Relaxed point defects in TbMnO3 (P63cm)

Each is one defect in a periodic cell, named by the atoms that it adds and removes. Nearby atoms may have rearranged, and its site needn't be the most stable one. Unless it was free, the lattice is the bulk crystal's, which may come from another functional.

One interstitial O atom (Mn18O55Tb18, net moment 22 μB), relaxed in r2SCAN with the lattice free:
91
Lattice="-9.2438 -5.3446 0.0028 9.224 -5.3103 -0.0073 18.4418 -10.6159 11.4398" pbc="T T T"
Mn -4.191 -7.02 0
Mn -4.165 -3.599 0.015
O 3.078 -8.929 0.198
O -3.32 -8.578 0.198
O -0.023 -7.185 0.193
O -0.027 -3.53 0.183
O -2.931 -2.176 0.245
O 3.172 -1.871 0.199
O 1.887 -10.657 1.84
O 2.117 -6.95 1.827
O 8.289 -6.914 1.839
O -1.203 -5.317 1.839
O 5.001 -5.335 1.792
O 2.112 -3.693 1.834
O 5.144 -9.053 1.873
O -0.981 -9 1.854
O -4.08 -6.876 1.867
Tb -3.117 -8.861 2.607
Tb 9.209 -8.845 2.6
Tb -0.021 -7.097 2.626
Tb 6.152 -7.112 2.603
Tb 3.045 -8.878 2.652
Tb 12.283 -7.081 2.654
Tb -0.036 -10.64 3.141
Tb 3.08 -5.323 3.123
Tb 6.132 -10.631 3.166
O 7.228 -12.559 3.849
O 10.087 -10.626 3.837
O 7.253 -8.717 3.848
O 13.408 -8.723 3.834
O 4.176 -7.226 3.84
O 6.991 -5.302 3.846
O 3.908 -10.65 3.867
O 1.073 -8.726 3.854
O 10.307 -7.222 3.853
O -0.029 -10.648 5.449
O 12.29 -10.623 5.435
O 6.135 -10.637 5.462
Mn 10.219 -14.184 5.705
Mn 7.155 -12.42 5.707
Mn 13.313 -12.397 5.69
Mn 4.074 -10.643 5.709
Mn 10.236 -10.621 5.695
Mn 16.387 -10.615 5.696
Mn 7.167 -8.857 5.706
Mn 13.323 -8.854 5.7
Mn 10.225 -7.081 5.706
O 6.123 -14.18 5.928
O 12.279 -14.17 5.901
O 9.201 -12.403 5.917
O 15.357 -12.395 5.911
O 9.21 -8.846 5.923
O 12.281 -7.075 5.909
O 13.479 -15.953 7.55
O 13.217 -12.249 7.546
O 10.143 -14.339 7.563
O 16.298 -14.324 7.554
O 7.072 -12.272 7.57
O 19.368 -12.237 7.563
O 10.396 -10.621 7.556
O 16.565 -10.618 7.559
O 13.239 -8.989 7.556
Tb 12.269 -17.723 8.322
Tb 12.287 -14.175 8.321
Tb 9.211 -12.411 8.338
Tb 15.356 -12.401 8.323
Tb 6.134 -14.191 8.353
Tb 18.425 -14.159 8.353
Tb 15.355 -15.957 8.858
Tb 12.286 -10.623 8.857
Tb 18.456 -10.644 8.898
O 14.476 -10.626 9.516
O 14.197 -17.826 9.573
O 11.487 -15.921 9.552
O 17.575 -15.933 9.57
O 8.135 -14.051 9.573
O 14.244 -14.065 9.584
O 20.401 -14.03 9.569
O 11.177 -12.531 9.57
O 17.275 -12.535 9.567
O 18.8 -11.116 11.119
O 15.398 -16.123 11.181
O 21.602 -15.978 11.17
Mn 17.334 -19.475 11.431
Mn 20.469 -17.679 11.411
Mn 11.331 -15.946 11.418
Mn 17.412 -15.894 11.422
Mn 23.653 -15.902 11.363
O 25.654 -15.876 11.36
Mn 20.44 -14.163 11.42
Mn 17.301 -12.215 11.42
